Relaxed structures from a DFT study of Mg in place of Al at the 180° domain wall on (21-30) in wurtzite AlN

They can include metastable forms and reference structures, such as a clean host or a free molecule. Learned potentials proposed many of the starting structures, and made any amorphous part.

The defect with the wall at one place (Al107MgN108, charge -1), relaxed in r2SCAN+rVV10:
216
Lattice="9.9454 0 0 0 8.2116 0 -0.0002 2.931 27.5021" pbc="T T T"
N 2.64 0.241 0.372
N 7.613 0.241 0.373
Al 4.555 0.253 0.38
Al 9.527 0.253 0.38
N 0.153 1.985 0.712
Al 2.068 1.971 0.716
N 5.125 1.985 0.713
Al 7.04 1.971 0.717
N 2.636 5.527 1.393
Al 4.556 5.53 1.405
N 7.608 5.527 1.394
Al 9.528 5.531 1.403
N 0.166 7.279 1.706
Al 2.053 7.273 1.701
N 5.139 7.279 1.708
Al 7.025 7.273 1.702
N 2.65 2.59 2.385
Al 4.54 2.588 2.385
N 7.622 2.59 2.385
Al 9.512 2.589 2.383
N 0.164 4.342 2.72
Al 2.055 4.347 2.721
N 5.136 4.342 2.725
Al 7.027 4.347 2.722
N 2.645 7.867 3.394
Al 4.541 7.869 3.407
N 7.617 7.867 3.395
Al 9.514 7.869 3.404
N 0.159 1.415 3.733
Al 2.056 1.413 3.743
N 5.131 1.415 3.736
Al 7.029 1.413 3.743
N 2.646 4.931 4.411
Al 4.542 4.931 4.424
N 7.617 4.931 4.412
Al 9.514 4.932 4.417
N 0.159 6.691 4.744
N 5.131 6.691 4.749
Al 2.058 6.691 4.754
Al 7.03 6.692 4.755
N 2.646 1.999 5.426
Al 4.543 1.999 5.437
N 7.618 2 5.427
Al 9.516 1.999 5.433
N 0.16 3.758 5.754
Al 2.057 3.759 5.773
N 5.132 3.758 5.767
Al 7.029 3.759 5.774
N 2.646 7.277 6.439
N 7.618 7.278 6.44
Al 9.517 7.277 6.448
Al 4.543 7.277 6.452
N 0.16 0.824 6.772
Al 2.057 0.825 6.789
N 5.133 0.825 6.781
Al 7.031 0.826 6.792
N 2.65 4.345 7.454
Al 4.546 4.344 7.473
N 7.617 4.346 7.456
Al 9.516 4.345 7.454
N 0.16 6.101 7.784
Al 2.057 6.103 7.801
N 5.133 6.105 7.795
Al 7.029 6.105 7.803
N 2.648 1.409 8.47
Al 4.545 1.412 8.486
N 7.622 1.41 8.473
Al 9.522 1.412 8.479
N 0.161 3.175 8.778
Al 2.055 3.169 8.818
N 5.137 3.169 8.813
Al 7.033 3.169 8.822
N 2.653 6.691 9.482
Al 4.542 6.689 9.505
N 7.623 6.693 9.484
Al 9.517 6.68 9.495
N 0.165 8.425 9.801
Al 2.054 8.444 9.84
N 5.141 8.445 9.826
Al 7.031 8.448 9.843
N 2.666 3.76 10.493
Al 4.544 3.762 10.527
N 7.63 3.762 10.503
Al 9.525 3.757 10.502
N 0.154 5.511 10.816
Al 2.071 5.501 10.822
N 5.126 5.511 10.822
Al 7.047 5.508 10.825
N 2.653 9.044 11.492
N 7.614 9.05 11.502
Al 4.559 9.068 11.511
Al 9.538 9.067 11.483
N 0.188 2.549 11.716
Al 2.058 2.57 11.842
N 5.149 2.583 11.84
Al 7.061 2.577 11.857
Al 0.252 6.13 12.615
N 2.175 6.106 12.591
Al 5.228 6.125 12.608
N 7.132 6.116 12.593
Al 2.735 7.84 12.939
Al 7.729 7.84 12.944
N 4.653 7.855 12.942
N 9.641 7.874 12.928
Mg 0.184 3.174 13.629
N 2.299 3.161 13.582
Al 5.2 3.18 13.63
N 7.149 3.182 13.637
Al 2.757 4.907 13.915
N 4.656 4.948 13.942
Al 7.731 4.945 13.938
N 9.573 5.061 13.964
Al 0.258 8.446 14.63
N 2.158 8.445 14.618
Al 5.24 8.447 14.614
N 7.123 8.438 14.618
Al 2.753 2 14.93
N 4.657 1.983 14.974
Al 7.727 1.985 14.971
N 9.572 1.905 15.069
Al 0.26 5.521 15.628
N 2.166 5.511 15.629
Al 5.234 5.521 15.637
N 7.121 5.52 15.65
Al 2.744 7.271 15.966
N 4.642 7.278 15.981
Al 7.732 7.272 15.972
N 9.624 7.268 16.005
Al 0.258 2.563 16.659
N 2.163 2.577 16.653
Al 5.233 2.581 16.655
N 7.12 2.584 16.674
Al 2.742 4.338 16.974
N 4.641 4.342 16.994
Al 7.723 4.34 16.981
N 9.621 4.335 16.998
Al 0.262 7.866 17.671
N 2.162 7.861 17.673
Al 5.236 7.864 17.661
N 7.133 7.865 17.675
Al 2.748 9.621 17.998
N 4.644 9.619 18.018
Al 7.728 9.624 18.006
N 9.622 9.618 18.048
Al 0.263 4.927 18.675
N 2.162 4.928 18.686
Al 5.237 4.928 18.674
N 7.134 4.93 18.69
Al 2.75 6.688 19.013
N 4.649 6.688 19.027
Al 7.725 6.689 19.015
N 9.621 6.686 19.035
Al 0.268 10.209 19.71
N 2.165 10.209 19.708
Al 5.237 10.208 19.696
N 7.134 10.209 19.711
Al 2.752 3.757 20.029
N 4.649 3.757 20.041
Al 7.725 3.757 20.031
N 9.622 3.758 20.048
Al 0.266 7.275 20.713
N 2.164 7.276 20.719
Al 5.239 7.275 20.709
N 7.136 7.277 20.72
Al 2.754 9.035 21.049
N 4.651 9.034 21.061
Al 7.726 9.035 21.052
N 9.623 9.033 21.07
Al 0.267 4.344 21.727
N 2.165 4.344 21.733
Al 5.239 4.343 21.724
N 7.136 4.344 21.734
Al 2.753 6.102 22.063
N 4.651 6.102 22.072
Al 7.726 6.103 22.064
N 9.623 6.102 22.076
Al 5.239 9.621 22.745
Al 0.267 9.622 22.751
N 2.166 9.622 22.752
N 7.137 9.623 22.753
Al 2.755 3.171 23.076
N 4.651 3.171 23.086
Al 7.728 3.171 23.077
N 9.624 3.171 23.088
Al 0.267 6.69 23.759
N 2.165 6.687 23.764
Al 5.24 6.689 23.756
N 7.138 6.687 23.764
Al 2.756 8.445 24.094
N 4.652 8.447 24.105
Al 7.728 8.445 24.095
N 9.624 8.447 24.108
Al 0.269 3.756 24.779
N 2.16 3.76 24.775
Al 5.241 3.755 24.777
N 7.133 3.76 24.775
Al 2.757 5.514 25.116
N 4.647 5.512 25.114
Al 7.729 5.514 25.116
N 9.62 5.512 25.115
Al 0.271 9.041 25.8
N 2.158 9.035 25.792
Al 5.244 9.041 25.798
N 7.13 9.034 25.792
Al 2.741 10.784 26.095
N 4.661 10.787 26.105
Al 7.713 10.784 26.095
N 9.633 10.787 26.106
Al 0.256 6.131 26.783
N 2.171 6.118 26.787
Al 5.228 6.131 26.783
N 7.143 6.117 26.787
Al 2.742 7.849 27.12
Al 7.714 7.849 27.12
N 4.656 7.861 27.127
N 9.628 7.861 27.127

The defect with the wall at one place (Al107MgN108, charge -1), relaxed in r2SCAN+rVV10:
216
Lattice="9.9454 0 0 0 8.2116 0 -0.0002 2.931 27.5021" pbc="T T T"
N 2.64 0.241 0.373
N 7.613 0.241 0.373
Al 4.555 0.253 0.38
Al 9.527 0.254 0.38
N 0.153 1.985 0.712
Al 2.068 1.971 0.717
N 5.125 1.985 0.713
Al 7.04 1.971 0.717
N 2.636 5.528 1.393
Al 4.555 5.53 1.405
N 7.608 5.528 1.393
Al 9.528 5.531 1.403
N 0.166 7.28 1.706
Al 2.052 7.273 1.701
N 5.138 7.28 1.708
Al 7.025 7.273 1.701
N 2.649 2.591 2.385
Al 4.539 2.589 2.385
N 7.621 2.591 2.385
Al 9.512 2.589 2.383
N 0.163 4.342 2.72
Al 2.054 4.347 2.721
N 5.135 4.342 2.724
Al 7.026 4.347 2.721
N 2.644 7.867 3.395
Al 4.54 7.869 3.406
N 7.616 7.867 3.394
Al 9.513 7.869 3.404
N 0.158 1.415 3.733
Al 2.055 1.413 3.743
N 5.13 1.415 3.736
Al 7.028 1.413 3.743
N 2.645 4.932 4.41
Al 4.54 4.932 4.423
N 7.616 4.932 4.41
Al 9.513 4.933 4.416
N 0.157 6.692 4.745
N 5.13 6.692 4.749
Al 2.056 6.692 4.755
Al 7.029 6.693 4.755
N 2.644 1.999 5.427
Al 4.542 1.999 5.437
N 7.617 2 5.427
Al 9.515 1.999 5.433
N 0.158 3.759 5.752
Al 2.056 3.759 5.771
N 5.13 3.758 5.765
Al 7.027 3.759 5.771
N 2.644 7.278 6.44
N 7.617 7.279 6.439
Al 9.515 7.279 6.448
Al 4.541 7.279 6.452
N 0.158 0.825 6.774
Al 2.055 0.826 6.791
N 5.131 0.826 6.782
Al 7.03 0.827 6.792
N 2.648 4.345 7.451
Al 4.543 4.344 7.469
N 7.615 4.347 7.452
Al 9.513 4.346 7.45
N 0.159 6.1 7.784
Al 2.056 6.102 7.805
N 5.131 6.104 7.794
Al 7.028 6.105 7.803
N 2.645 1.412 8.473
Al 4.544 1.413 8.489
N 7.62 1.413 8.474
Al 9.522 1.413 8.483
N 0.16 3.179 8.776
Al 2.054 3.175 8.818
N 5.135 3.173 8.81
Al 7.031 3.174 8.82
N 2.646 6.686 9.486
Al 4.541 6.691 9.499
N 7.616 6.688 9.482
Al 9.516 6.68 9.49
N 0.159 8.427 9.804
Al 2.053 8.444 9.835
N 5.135 8.448 9.829
Al 7.031 8.448 9.837
N 2.66 3.766 10.492
Al 4.544 3.757 10.521
N 7.624 3.767 10.498
Al 9.524 3.753 10.497
N 0.161 5.518 10.842
N 5.135 5.516 10.842
Al 2.053 5.511 10.86
Al 7.025 5.516 10.852
N 2.663 9.028 11.514
Al 4.541 9.049 11.539
N 7.627 9.035 11.521
Al 9.523 9.044 11.513
N 0.181 2.539 11.707
Al 2.055 2.573 11.832
N 5.144 2.578 11.833
Al 7.063 2.58 11.846
N 2.647 6.122 12.52
Al 4.56 6.137 12.526
N 7.59 6.126 12.508
Al 9.518 6.15 12.531
N 0.156 7.882 12.855
Al 2.066 7.855 12.857
N 5.124 7.871 12.864
Al 7.039 7.855 12.86
Mg 0.187 3.174 13.619
N 2.289 3.154 13.576
Al 5.206 3.184 13.622
N 7.148 3.174 13.63
Al 2.739 4.886 13.947
N 4.672 4.933 13.959
Al 7.724 4.922 13.968
N 9.593 5.041 13.988
N 2.176 8.447 14.641
N 7.133 8.441 14.646
Al 0.246 8.449 14.663
Al 5.223 8.455 14.651
Al 2.755 1.994 14.924
N 4.654 1.99 14.971
Al 7.731 1.977 14.966
N 9.572 1.909 15.066
Al 0.268 5.519 15.629
N 2.167 5.513 15.636
Al 5.239 5.52 15.63
N 7.121 5.521 15.654
Al 2.749 7.271 15.963
N 4.64 7.272 15.985
Al 7.737 7.272 15.968
N 9.624 7.263 16.01
Al 0.261 2.566 16.657
N 2.166 2.579 16.651
Al 5.236 2.585 16.654
N 7.123 2.586 16.67
Al 2.747 4.336 16.98
N 4.644 4.344 16.996
Al 7.728 4.34 16.985
N 9.624 4.336 17.003
Al 0.266 7.865 17.676
N 2.164 7.859 17.675
Al 5.24 7.862 17.665
N 7.136 7.863 17.676
Al 2.749 9.621 17.995
N 4.647 9.618 18.015
Al 7.729 9.623 18.003
N 9.625 9.618 18.046
Al 0.266 4.926 18.678
N 2.164 4.928 18.688
Al 5.24 4.928 18.675
N 7.137 4.93 18.691
Al 2.753 6.688 19.015
N 4.651 6.687 19.028
Al 7.727 6.689 19.017
N 9.624 6.685 19.037
Al 0.27 10.209 19.709
N 2.168 10.208 19.707
Al 5.239 10.207 19.695
N 7.136 10.208 19.71
Al 2.755 3.756 20.03
N 4.652 3.756 20.042
Al 7.727 3.756 20.032
N 9.624 3.757 20.049
Al 0.268 7.275 20.715
N 2.166 7.275 20.721
Al 5.241 7.275 20.71
N 7.138 7.276 20.721
Al 2.756 9.035 21.049
N 4.653 9.034 21.06
Al 7.728 9.035 21.051
N 9.625 9.033 21.07
Al 0.268 4.344 21.729
N 2.167 4.343 21.733
Al 5.241 4.342 21.725
N 7.138 4.344 21.735
Al 2.755 6.102 22.064
N 4.653 6.101 22.072
Al 7.728 6.102 22.065
N 9.625 6.102 22.077
Al 5.24 9.621 22.745
Al 0.268 9.621 22.75
N 2.167 9.622 22.752
N 7.139 9.622 22.753
Al 2.756 3.171 23.077
N 4.653 3.171 23.086
Al 7.729 3.171 23.078
N 9.625 3.171 23.089
Al 0.269 6.689 23.759
N 2.167 6.687 23.764
Al 5.241 6.689 23.757
N 7.139 6.687 23.764
Al 2.757 8.445 24.094
N 4.653 8.447 24.105
Al 7.729 8.445 24.095
N 9.626 8.446 24.108
Al 0.27 3.756 24.779
N 2.161 3.76 24.775
Al 5.242 3.755 24.778
N 7.134 3.76 24.776
Al 2.758 5.513 25.116
N 4.648 5.512 25.114
Al 7.73 5.513 25.116
N 9.62 5.512 25.116
Al 0.272 9.041 25.8
N 2.159 9.035 25.792
Al 5.244 9.041 25.798
N 7.131 9.034 25.792
Al 2.741 10.784 26.095
N 4.661 10.787 26.106
Al 7.714 10.784 26.095
N 9.634 10.787 26.106
Al 0.256 6.131 26.784
N 2.171 6.118 26.787
Al 5.229 6.131 26.783
N 7.143 6.117 26.787
Al 2.742 7.849 27.12
Al 7.714 7.849 27.12
N 4.657 7.861 27.127
N 9.629 7.861 27.126

The defect with the wall at one place (Al107MgN108, charge -1), relaxed in r2SCAN+rVV10:
216
Lattice="9.9454 0 0 0 8.2116 0 -0.0002 2.931 27.5021" pbc="T T T"
N 2.645 0.241 0.375
N 7.617 0.241 0.375
Al 4.559 0.253 0.382
Al 9.531 0.253 0.382
N 0.157 1.985 0.713
Al 2.072 1.971 0.718
N 5.13 1.985 0.714
Al 7.045 1.971 0.718
N 2.64 5.528 1.395
Al 4.56 5.53 1.406
N 7.612 5.527 1.395
Al 9.532 5.531 1.405
N 0.17 7.279 1.708
Al 2.057 7.273 1.703
N 5.143 7.28 1.71
Al 7.029 7.273 1.703
N 2.653 2.591 2.386
Al 4.544 2.589 2.385
N 7.626 2.591 2.386
Al 9.516 2.589 2.384
N 0.167 4.342 2.722
Al 2.059 4.347 2.722
N 5.14 4.342 2.725
Al 7.031 4.347 2.723
N 2.648 7.867 3.397
Al 4.545 7.869 3.408
N 7.62 7.867 3.397
Al 9.517 7.87 3.406
N 0.162 1.415 3.734
Al 2.06 1.413 3.744
N 5.135 1.415 3.737
Al 7.032 1.413 3.744
N 2.649 4.933 4.412
Al 4.545 4.932 4.424
N 7.621 4.932 4.413
Al 9.517 4.933 4.419
N 0.162 6.692 4.747
Al 2.061 6.693 4.756
N 5.135 6.692 4.751
Al 7.034 6.692 4.757
N 2.649 2.001 5.428
Al 4.546 2 5.437
N 7.621 2 5.428
Al 9.519 2 5.434
N 0.163 3.759 5.755
Al 2.06 3.76 5.773
N 5.135 3.759 5.766
Al 7.032 3.76 5.775
N 2.649 7.279 6.442
N 7.621 7.278 6.443
Al 4.546 7.279 6.454
Al 9.519 7.279 6.45
N 0.163 0.826 6.774
Al 2.06 0.827 6.791
N 5.135 0.826 6.781
Al 7.034 0.827 6.792
N 2.652 4.347 7.454
Al 4.548 4.345 7.469
N 7.62 4.346 7.456
Al 9.517 4.347 7.455
N 0.163 6.101 7.787
Al 2.061 6.104 7.806
N 5.136 6.105 7.797
Al 7.033 6.104 7.808
N 2.649 1.415 8.473
Al 4.547 1.413 8.486
N 7.624 1.412 8.473
Al 9.524 1.413 8.481
N 0.162 3.178 8.78
Al 2.057 3.176 8.82
N 5.14 3.172 8.808
Al 7.037 3.172 8.827
N 2.652 6.692 9.487
Al 4.55 6.691 9.504
N 7.621 6.688 9.49
Al 9.521 6.682 9.496
N 0.163 8.432 9.804
Al 2.056 8.45 9.836
N 5.139 8.45 9.825
Al 7.036 8.45 9.838
N 2.665 3.769 10.492
Al 4.552 3.763 10.511
N 7.62 3.755 10.509
Al 9.526 3.751 10.5
N 0.162 5.519 10.843
N 5.142 5.52 10.849
Al 2.058 5.516 10.851
Al 7.039 5.511 10.858
N 2.667 9.031 11.517
Al 4.549 9.036 11.533
N 7.623 9.036 11.519
Al 9.524 9.048 11.511
N 0.213 2.544 11.723
Al 2.057 2.581 11.847
N 5.128 2.581 11.849
Al 7.03 2.581 11.893
N 2.667 6.115 12.531
N 7.625 6.1 12.547
Al 4.545 6.118 12.555
Al 9.52 6.125 12.563
N 0.147 7.881 12.846
Al 2.062 7.857 12.848
N 5.131 7.862 12.858
Al 7.053 7.853 12.86
N 2.635 3.192 13.532
Al 4.577 3.199 13.542
Mg 9.6 3.191 13.537
N 7.496 3.155 13.575
Al 2.065 4.94 13.877
N 5.112 4.946 13.888
Al 7.045 4.899 13.884
N 0.196 5.059 13.903
N 2.17 8.44 14.635
N 7.136 8.437 14.645
Al 5.23 8.466 14.64
Al 0.245 8.443 14.654
Al 2.721 1.974 14.967
N 4.637 1.98 14.982
Al 7.735 1.965 14.978
N 9.605 1.898 15.079
Al 0.271 5.53 15.67
N 2.203 5.521 15.68
Al 5.22 5.53 15.664
N 7.137 5.521 15.67
Al 2.76 7.271 15.964
N 4.646 7.283 15.982
Al 7.735 7.264 15.965
N 9.618 7.26 16.006
Al 5.244 2.583 16.64
Al 0.264 2.566 16.661
N 2.163 2.584 16.664
N 7.127 2.582 16.669
Al 2.761 4.338 16.987
N 4.652 4.336 17.002
Al 7.732 4.336 16.976
N 9.624 4.333 17.004
Al 0.267 7.868 17.674
N 2.167 7.865 17.675
Al 5.246 7.867 17.666
N 7.141 7.862 17.676
Al 2.755 9.622 18.004
N 4.652 9.623 18.015
Al 7.732 9.621 18.005
N 9.627 9.619 18.05
Al 0.271 4.925 18.682
N 2.169 4.926 18.695
Al 5.248 4.926 18.68
N 7.144 4.927 18.691
Al 2.755 6.688 19.014
N 4.655 6.687 19.026
Al 7.731 6.687 19.015
N 9.629 6.685 19.035
Al 0.273 10.208 19.712
N 2.172 10.209 19.712
Al 5.244 10.208 19.695
N 7.14 10.208 19.712
Al 2.759 3.757 20.036
N 4.657 3.756 20.045
Al 7.732 3.755 20.033
N 9.629 3.756 20.052
Al 0.272 7.275 20.714
N 2.171 7.275 20.721
Al 5.245 7.274 20.709
N 7.143 7.275 20.721
Al 2.76 9.034 21.052
N 4.657 9.033 21.061
Al 7.732 9.034 21.052
N 9.629 9.032 21.072
Al 0.273 4.343 21.731
N 2.171 4.343 21.738
Al 5.246 4.342 21.727
N 7.143 4.343 21.736
Al 2.759 6.102 22.066
N 4.657 6.101 22.073
Al 7.732 6.101 22.065
N 9.629 6.101 22.077
Al 5.245 9.621 22.746
Al 0.272 9.621 22.752
N 2.171 9.622 22.754
N 7.143 9.621 22.754
Al 2.761 3.17 23.08
N 4.657 3.17 23.088
Al 7.733 3.17 23.079
N 9.63 3.17 23.091
Al 0.273 6.689 23.76
N 2.171 6.687 23.765
Al 5.246 6.689 23.758
N 7.143 6.686 23.765
Al 2.761 8.444 24.096
N 4.657 8.446 24.106
Al 7.733 8.444 24.096
N 9.63 8.446 24.11
Al 0.274 3.755 24.781
N 2.166 3.76 24.778
Al 5.247 3.755 24.779
N 7.138 3.76 24.777
Al 2.762 5.513 25.117
N 4.652 5.511 25.115
Al 7.734 5.513 25.117
N 9.625 5.511 25.117
Al 0.276 9.041 25.802
N 2.163 9.034 25.794
Al 5.249 9.04 25.8
N 7.135 9.034 25.794
Al 2.746 10.783 26.097
N 4.666 10.786 26.107
Al 7.718 10.783 26.097
N 9.638 10.786 26.108
Al 0.26 6.131 26.785
N 2.176 6.118 26.788
Al 5.233 6.131 26.784
N 7.148 6.117 26.788
Al 2.747 7.849 27.122
Al 7.718 7.849 27.121
N 4.661 7.861 27.128
N 9.633 7.861 27.128

The defect with the wall at one place (Al107MgN108, charge -1), relaxed in r2SCAN+rVV10:
216
Lattice="9.9454 0 0 0 8.2116 0 -0.0002 2.931 27.5021" pbc="T T T"
N 2.645 0.241 0.375
N 7.617 0.241 0.374
Al 4.559 0.253 0.382
Al 9.531 0.253 0.381
N 0.157 1.985 0.713
Al 2.072 1.971 0.718
N 5.13 1.985 0.714
Al 7.045 1.971 0.718
N 2.64 5.527 1.395
Al 4.559 5.53 1.407
N 7.612 5.527 1.395
Al 9.532 5.531 1.405
N 0.169 7.279 1.708
Al 2.056 7.273 1.703
N 5.142 7.279 1.71
Al 7.029 7.273 1.703
N 2.652 2.59 2.387
Al 4.543 2.589 2.386
N 7.625 2.59 2.386
Al 9.515 2.589 2.384
N 0.166 4.342 2.722
Al 2.058 4.347 2.723
N 5.139 4.342 2.726
Al 7.03 4.347 2.723
N 2.647 7.867 3.397
Al 4.543 7.869 3.408
N 7.619 7.867 3.396
Al 9.516 7.869 3.406
N 0.161 1.415 3.735
Al 2.058 1.413 3.745
N 5.133 1.415 3.738
Al 7.031 1.413 3.744
N 2.647 4.931 4.413
Al 4.543 4.931 4.424
N 7.619 4.931 4.413
Al 9.516 4.932 4.419
N 0.16 6.691 4.747
Al 2.059 6.692 4.756
N 5.133 6.691 4.75
Al 7.032 6.692 4.756
N 2.647 1.999 5.429
Al 4.544 1.999 5.438
N 7.619 1.999 5.428
Al 9.517 1.999 5.434
N 0.161 3.758 5.756
Al 2.058 3.759 5.774
N 5.133 3.758 5.766
Al 7.03 3.759 5.774
N 2.647 7.278 6.442
N 7.619 7.278 6.441
Al 9.517 7.278 6.45
Al 4.544 7.277 6.453
N 0.16 0.825 6.775
Al 2.057 0.826 6.793
N 5.133 0.825 6.782
Al 7.031 0.826 6.792
N 2.649 4.345 7.456
Al 4.544 4.343 7.47
N 7.617 4.345 7.454
Al 9.515 4.345 7.456
N 0.16 6.1 7.786
Al 2.058 6.103 7.806
N 5.133 6.103 7.795
Al 7.03 6.103 7.805
N 2.646 1.413 8.475
Al 4.544 1.412 8.487
N 7.621 1.411 8.472
Al 9.521 1.412 8.482
N 0.159 3.177 8.784
Al 2.054 3.174 8.824
N 5.136 3.171 8.81
Al 7.034 3.172 8.824
N 2.649 6.689 9.486
Al 4.545 6.689 9.502
N 7.619 6.688 9.485
Al 9.517 6.681 9.493
N 0.16 8.431 9.806
Al 2.054 8.447 9.841
N 5.136 8.447 9.825
Al 7.035 8.448 9.839
Al 9.525 3.748 10.507
N 2.658 3.767 10.499
Al 4.547 3.76 10.517
N 7.617 3.758 10.504
N 0.159 5.52 10.84
N 5.139 5.52 10.846
Al 2.055 5.517 10.852
Al 7.036 5.515 10.854
N 2.659 9.023 11.521
Al 4.546 9.034 11.529
N 7.617 9.033 11.519
Al 9.524 9.048 11.51
N 0.204 2.547 11.74
Al 2.052 2.576 11.854
N 5.116 2.58 11.855
Al 7.022 2.583 11.875
N 2.659 6.112 12.531
N 7.62 6.108 12.539
Al 4.542 6.108 12.55
Al 9.521 6.115 12.557
N 0.159 7.882 12.869
Al 2.048 7.861 12.886
N 5.146 7.863 12.881
Al 7.037 7.862 12.888
N 2.646 3.166 13.562
Al 4.546 3.176 13.573
N 7.504 3.164 13.56
Mg 9.532 3.17 13.575
Al 2.06 4.931 13.871
N 5.101 4.938 13.884
Al 7.035 4.91 13.866
N 0.188 5.044 13.896
N 2.655 8.449 14.555
Al 4.559 8.473 14.556
N 7.606 8.453 14.567
Al 9.534 8.465 14.57
Al 2.061 1.97 14.904
N 5.107 1.99 14.918
Al 7.034 1.984 14.887
N 0.193 1.904 15.002
Al 0.269 5.537 15.658
N 2.195 5.517 15.675
Al 5.222 5.53 15.656
N 7.133 5.512 15.658
Al 2.749 7.249 15.993
Al 7.714 7.24 15.994
N 9.618 7.25 16.021
N 4.665 7.266 16.004
Al 0.273 2.578 16.696
N 2.204 2.598 16.698
Al 5.223 2.591 16.684
N 7.141 2.586 16.684
Al 2.771 4.339 16.986
N 4.656 4.346 17.004
Al 7.739 4.33 16.967
N 9.626 4.337 17
Al 0.272 7.871 17.661
N 2.166 7.87 17.677
Al 5.251 7.866 17.663
N 7.138 7.865 17.679
Al 2.765 9.625 18.006
N 4.655 9.615 18.026
Al 7.735 9.623 17.999
N 9.623 9.618 18.044
Al 0.274 4.933 18.679
N 2.172 4.934 18.695
Al 5.253 4.934 18.682
N 7.149 4.931 18.685
Al 2.759 6.691 19.018
N 4.657 6.691 19.03
Al 7.737 6.688 19.017
N 9.633 6.692 19.033
Al 0.276 10.208 19.711
N 2.173 10.209 19.715
Al 5.25 10.208 19.703
N 7.144 10.208 19.71
Al 2.76 3.759 20.032
N 4.66 3.757 20.043
Al 7.735 3.757 20.029
N 9.632 3.758 20.047
Al 0.275 7.277 20.713
N 2.173 7.279 20.723
Al 5.248 7.277 20.712
N 7.145 7.277 20.721
Al 2.762 9.037 21.055
N 4.66 9.035 21.065
Al 7.734 9.036 21.052
N 9.631 9.034 21.07
Al 0.275 4.345 21.729
N 2.173 4.345 21.737
Al 5.248 4.343 21.727
N 7.145 4.344 21.733
Al 2.761 6.103 22.066
N 4.659 6.102 22.074
Al 7.734 6.103 22.065
N 9.632 6.103 22.076
Al 5.247 9.622 22.749
Al 0.274 9.622 22.752
N 2.173 9.623 22.757
N 7.145 9.623 22.754
Al 2.762 3.172 23.08
N 4.659 3.172 23.088
Al 7.735 3.172 23.078
N 9.631 3.172 23.089
Al 0.274 6.69 23.76
N 2.172 6.688 23.766
Al 5.247 6.689 23.759
N 7.145 6.687 23.765
Al 2.762 8.445 24.098
N 4.659 8.447 24.107
Al 7.735 8.445 24.096
N 9.631 8.447 24.109
Al 0.275 3.756 24.78
N 2.167 3.761 24.777
Al 5.248 3.756 24.78
N 7.139 3.761 24.776
Al 2.763 5.514 25.118
N 4.653 5.512 25.116
Al 7.735 5.514 25.117
N 9.626 5.512 25.117
Al 0.277 9.041 25.802
N 2.163 9.035 25.795
Al 5.25 9.041 25.801
N 7.136 9.034 25.794
Al 2.746 10.784 26.097
N 4.666 10.787 26.107
Al 7.719 10.784 26.096
N 9.639 10.787 26.107
Al 0.261 6.132 26.785
N 2.176 6.118 26.789
Al 5.233 6.131 26.785
N 7.148 6.117 26.788
Al 2.747 7.849 27.122
Al 7.719 7.849 27.121
N 4.661 7.862 27.129
N 9.633 7.862 27.128
